Relaxed surfaces of PdNiSi2 (P21/m)

Miller indices refer to the conventional cell with roughly a = 5.4 Å, b = 3.4 Å, c = 5.9 Å, beta = 90.5°. A slab's termination, or an adsorbate's site, needn't be the most stable one. Unless it was free, the lattice is the bulk crystal's, which may come from another functional.

A (011) slab (6 Ni, 6 Pd and 12 Si atoms), relaxed in RPBE:
24
Lattice="5.4614 0 0 -0.0503 6.8819 0 0 0 22.1673" pbc="T T F"
Si 3.502 4.927 7.287
Si 4.379 1.523 7.38
Pd 5.4 6.332 8.041
Ni 2.708 2.883 8.18
Ni 2.794 0.13 8.349
Pd 5.386 3.54 8.283
Si 1.052 1.486 8.986
Si 1.773 4.979 9.07
Si 4.28 6.881 10.139
Si 3.625 3.489 10.17
Ni 2.676 1.42 10.875
Pd -0.008 4.891 10.977
Pd 5.419 1.991 11.191
Ni 2.735 5.461 11.293
Si 1.131 0.001 12.028
Si 1.786 3.393 11.998
Si 3.639 1.903 13.098
Si 4.359 5.396 13.181
Ni 2.617 6.751 13.818
Pd 0.025 3.341 13.885
Ni 2.703 3.999 13.988
Pd 0.011 0.55 14.126
Si 1.032 5.359 14.787
Si 1.909 1.954 14.88

A (011) slab with H added as an adsorbate (1 H, 12 Ni, 12 Pd and 24 Si atoms), relaxed in RPBE with the first 24 atoms held:
49
Lattice="5.4111 6.8819 0 -5.5116 6.8819 0 0 0 22.1673" pbc="T T F"
Si -1.96 4.927 6.037
Si 3.502 4.927 6.037
Si -1.082 1.523 6.13
Si -1.132 8.405 6.13
Pd -0.061 6.332 6.791
Pd -0.112 13.214 6.791
Ni -2.804 9.765 6.93
Ni 2.658 9.765 6.93
Pd -0.076 3.54 7.033
Pd -0.126 10.422 7.033
Ni -2.718 7.012 7.099
Ni 2.744 7.012 7.099
Si 1.052 1.486 7.736
Si 1.002 8.368 7.736
Si -3.689 4.979 7.82
Si 1.773 4.979 7.82
Si -1.836 3.489 8.92
Si -1.181 6.881 8.889
Si 4.28 6.881 8.889
Si -1.886 10.37 8.92
Ni -2.835 8.302 9.625
Ni 2.626 8.302 9.625
Pd -0.008 4.891 9.727
Pd -0.058 11.773 9.727
Pd -0.044 1.982 9.945
Pd -0.092 8.867 9.943
Ni -2.722 5.452 10.05
Ni 2.734 5.454 10.022
Si 1.78 3.397 10.758
Si -4.373 6.877 10.787
Si 1.1 6.883 10.771
Si 1.733 10.274 10.754
Si 3.575 8.743 11.853
Si -1.895 8.78 11.859
Si -1.195 12.251 11.934
Si -1.087 5.359 11.967
Pd 0.01 3.305 12.636
Ni -2.84 6.727 12.577
Ni 2.581 6.722 12.616
Pd -0.034 10.203 12.629
Ni -2.759 3.96 12.753
Ni 2.673 3.973 12.769
Pd -0.048 7.407 12.83
Pd -0.001 0.512 12.884
Si 0.981 12.213 13.517
Si -3.634 8.828 13.627
Si 1.847 8.781 13.624
Si 1.01 5.313 13.686
H 0.614 5.362 15.139

A (011) slab with S added as an adsorbate (12 Ni, 12 Pd, 1 S and 24 Si atoms), relaxed in RPBE with the first 24 atoms held:
49
Lattice="5.4111 6.8819 0 -5.5116 6.8819 0 0 0 22.1673" pbc="T T F"
Si -1.96 4.927 6.037
Si 3.502 4.927 6.037
Si -1.082 1.523 6.13
Si -1.132 8.405 6.13
Pd -0.061 6.332 6.791
Pd -0.112 13.214 6.791
Ni -2.804 9.765 6.93
Ni 2.658 9.765 6.93
Pd -0.076 3.54 7.033
Pd -0.126 10.422 7.033
Ni -2.718 7.012 7.099
Ni 2.744 7.012 7.099
Si 1.052 1.486 7.736
Si 1.002 8.368 7.736
Si -3.689 4.979 7.82
Si 1.773 4.979 7.82
Si -1.836 3.489 8.92
Si -1.181 6.881 8.889
Si 4.28 6.881 8.889
Si -1.886 10.37 8.92
Ni -2.835 8.302 9.625
Ni 2.626 8.302 9.625
Pd -0.008 4.891 9.727
Pd -0.058 11.773 9.727
Pd -0.047 2.01 9.949
Pd -0.079 8.909 9.926
Ni 2.739 5.434 9.996
Ni -2.733 5.476 9.999
Si 1.049 6.875 10.656
Si 1.756 3.406 10.786
Si -4.394 6.888 10.761
Si 1.775 10.303 10.799
Si -1.909 8.843 11.835
Si 3.64 8.873 11.941
Si -1.125 12.245 11.92
Si -1.168 5.31 11.954
Ni 2.657 6.793 12.297
Ni -2.857 6.758 12.535
Pd -0.131 7.401 12.676
Pd 0.002 10.203 12.685
Ni 2.694 4.018 12.768
Pd 0.026 0.58 12.865
Pd 0.037 3.437 12.907
Ni -2.771 3.904 12.896
Si 0.982 12.25 13.501
Si 1.213 5.569 13.639
Si -3.589 8.847 13.634
Si 1.785 8.555 13.653
S 1.186 7.035 15.297

A (011) slab with S added as an adsorbate (12 Ni, 12 Pd, 1 S and 24 Si atoms), relaxed in RPBE with the first 24 atoms held:
49
Lattice="5.4111 6.8819 0 -5.5116 6.8819 0 0 0 22.1673" pbc="T T F"
Si -1.96 4.927 6.037
Si 3.502 4.927 6.037
Si -1.082 1.523 6.13
Si -1.132 8.405 6.13
Pd -0.061 6.332 6.791
Pd -0.112 13.214 6.791
Ni -2.804 9.765 6.93
Ni 2.658 9.765 6.93
Pd -0.076 3.54 7.033
Pd -0.126 10.422 7.033
Ni -2.718 7.012 7.099
Ni 2.744 7.012 7.099
Si 1.052 1.486 7.736
Si 1.002 8.368 7.736
Si -3.689 4.979 7.82
Si 1.773 4.979 7.82
Si -1.836 3.489 8.92
Si -1.181 6.881 8.889
Si 4.28 6.881 8.889
Si -1.886 10.37 8.92
Ni -2.835 8.302 9.625
Ni 2.626 8.302 9.625
Pd -0.008 4.891 9.727
Pd -0.058 11.773 9.727
Pd -0.037 1.999 9.903
Pd -0.098 8.851 9.913
Ni -2.735 5.48 10.042
Ni 2.73 5.479 10.027
Si 1.794 3.405 10.728
Si 1.747 10.273 10.695
Si -4.409 6.902 10.821
Si 1.093 6.879 10.826
Si -1.893 8.747 11.833
Si -1.06 5.437 11.915
Si 3.629 8.747 11.893
Si -1.185 12.338 11.935
Pd -0.075 10.253 12.453
Pd 0.06 3.322 12.58
Ni -2.868 6.731 12.584
Ni -2.686 4.01 12.652
Ni 2.698 4.007 12.728
Ni 2.615 6.799 12.692
Pd -0.046 7.437 12.943
Pd 0.034 0.485 13.019
Si 1.016 5.34 13.563
Si -3.596 8.827 13.609
Si 1.715 8.989 13.584
Si 1.033 12.068 13.656
S 2.236 10.624 15.034

A (011) slab with S added as an adsorbate (12 Ni, 12 Pd, 1 S and 24 Si atoms), relaxed in RPBE with the first 24 atoms held:
49
Lattice="5.4111 6.8819 0 -5.5116 6.8819 0 0 0 22.1673" pbc="T T F"
Si -1.96 4.927 6.037
Si 3.502 4.927 6.037
Si -1.082 1.523 6.13
Si -1.132 8.405 6.13
Pd -0.061 6.332 6.791
Pd -0.112 13.214 6.791
Ni -2.804 9.765 6.93
Ni 2.658 9.765 6.93
Pd -0.076 3.54 7.033
Pd -0.126 10.422 7.033
Ni -2.718 7.012 7.099
Ni 2.744 7.012 7.099
Si 1.052 1.486 7.736
Si 1.002 8.368 7.736
Si -3.689 4.979 7.82
Si 1.773 4.979 7.82
Si -1.836 3.489 8.92
Si -1.181 6.881 8.889
Si 4.28 6.881 8.889
Si -1.886 10.37 8.92
Ni -2.835 8.302 9.625
Ni 2.626 8.302 9.625
Pd -0.008 4.891 9.727
Pd -0.058 11.773 9.727
Pd -0.089 8.846 9.941
Pd -0.042 1.987 9.958
Ni -2.743 5.454 10.011
Ni 2.728 5.461 10.026
Si 1.732 10.253 10.742
Si 1.786 3.411 10.799
Si -4.375 6.887 10.775
Si 1.131 6.881 10.857
Si -1.15 5.342 11.898
Si -1.898 8.729 11.872
Si 3.545 8.729 11.891
Si -1.187 12.216 11.873
Ni -2.88 6.692 12.573
Pd -0.05 10.165 12.597
Pd -0.013 3.313 12.68
Ni -2.794 3.944 12.744
Ni 2.629 6.683 12.709
Ni 2.717 3.924 12.833
Pd -0.03 0.484 12.853
Pd -0.082 7.346 12.906
Si 0.936 12.174 13.534
Si -3.691 8.77 13.599
Si 1.776 8.774 13.639
Si 0.852 5.288 13.821
S 2.802 5.339 14.684

A (011) slab with S added as an adsorbate (12 Ni, 12 Pd, 1 S and 24 Si atoms), relaxed in RPBE with the first 24 atoms held:
49
Lattice="5.4111 6.8819 0 -5.5116 6.8819 0 0 0 22.1673" pbc="T T F"
Si -1.96 4.927 6.037
Si 3.502 4.927 6.037
Si -1.082 1.523 6.13
Si -1.132 8.405 6.13
Pd -0.061 6.332 6.791
Pd -0.112 13.214 6.791
Ni -2.804 9.765 6.93
Ni 2.658 9.765 6.93
Pd -0.076 3.54 7.033
Pd -0.126 10.422 7.033
Ni -2.718 7.012 7.099
Ni 2.744 7.012 7.099
Si 1.052 1.486 7.736
Si 1.002 8.368 7.736
Si -3.689 4.979 7.82
Si 1.773 4.979 7.82
Si -1.836 3.489 8.92
Si -1.181 6.881 8.889
Si 4.28 6.881 8.889
Si -1.886 10.37 8.92
Ni -2.835 8.302 9.625
Ni 2.626 8.302 9.625
Pd -0.008 4.891 9.727
Pd -0.058 11.773 9.727
Pd -0.036 1.995 9.934
Pd -0.091 8.882 9.918
Ni -2.727 5.455 10.033
Ni 2.721 5.462 10.022
Si 1.74 10.274 10.746
Si 1.784 3.4 10.771
Si -4.385 6.877 10.773
Si 1.056 6.887 10.81
Si 3.617 8.784 11.849
Si -1.081 5.38 11.934
Si -1.856 8.777 11.862
Si -1.175 12.26 11.921
Ni -2.844 6.738 12.538
Ni 2.617 6.751 12.537
Pd -0.021 10.21 12.627
Pd 0.032 3.355 12.684
Ni -2.754 3.979 12.737
Ni 2.697 3.986 12.773
Pd 0.011 0.535 12.875
Pd -0.056 7.389 12.919
Si 0.987 12.23 13.501
Si -3.614 8.831 13.583
Si 1.851 8.79 13.574
Si 1.111 5.347 13.767
S 0.395 6.023 15.545
